Relaxed point defects in ZnBe3Te4 (I-42m)

Each is one defect in a periodic cell, named by the atoms that it adds and removes. Nearby atoms may have rearranged, and its site needn't be the most stable one. Unless it was free, the lattice is the bulk crystal's, which may come from another functional.

One Zn vacancy (Be24Te32Zn7), relaxed in r2SCAN+rVV10:
63
Lattice="-11.5051 0 0 0 -11.5051 0 17.2577 17.2577 11.4742" pbc="T T T"
Be -8.676 -8.676 0.014
Zn -5.753 -5.753 0
Zn 0 -5.753 0
Be -2.829 -2.829 0.014
Zn -5.753 0 0
Te -1.425 -1.425 1.406
Te 1.425 1.425 1.406
Te -7.277 -7.277 1.487
Te -1.505 -7.272 1.491
Te -4.228 -4.228 1.487
Te 1.505 -4.233 1.491
Te -7.272 -1.505 1.491
Te -4.233 1.505 1.491
Be -0.035 -2.83 2.825
Be -2.83 -0.035 2.825
Be 2.83 0.035 2.825
Be 0.035 2.83 2.825
Be -2.868 -5.751 2.861
Be 2.868 -5.754 2.861
Be -5.751 -2.868 2.861
Be -5.754 2.868 2.861
Te -1.364 -4.376 4.24
Te 4.386 -4.386 4.241
Te -4.376 -1.364 4.24
Te 1.362 -1.362 4.241
Te -1.362 1.362 4.241
Te 4.376 1.364 4.24
Te -4.386 4.386 4.241
Te 1.364 4.376 4.24
Zn 2.871 -2.871 5.736
Be 0 0 5.735
Be 5.753 0 5.737
Zn -2.871 2.871 5.736
Zn 2.882 2.882 5.738
Be 0 5.753 5.737
Be 5.753 5.753 5.739
Zn 8.623 8.623 5.738
Te 1.366 1.366 7.233
Te 7.116 1.376 7.234
Te 4.39 4.39 7.233
Te 10.129 4.389 7.234
Te 1.376 7.116 7.234
Te 7.115 7.115 7.233
Te 4.389 10.129 7.234
Te 10.139 10.139 7.233
Be 5.788 2.923 8.649
Be 11.504 2.885 8.613
Be 8.582 5.718 8.649
Be 2.923 5.788 8.649
Be 5.718 8.582 8.649
Be 11.506 8.62 8.613
Be 2.885 11.504 8.613
Be 8.62 11.506 8.613
Te 13.024 4.248 9.984
Te 9.986 7.257 9.984
Te 7.257 9.986 9.984
Te 13.03 9.98 9.987
Te 4.248 13.024 9.984
Te 9.98 13.03 9.987
Te 7.178 4.328 10.069
Te 4.328 7.178 10.069
Be 14.429 8.582 11.46
Be 8.582 14.429 11.46
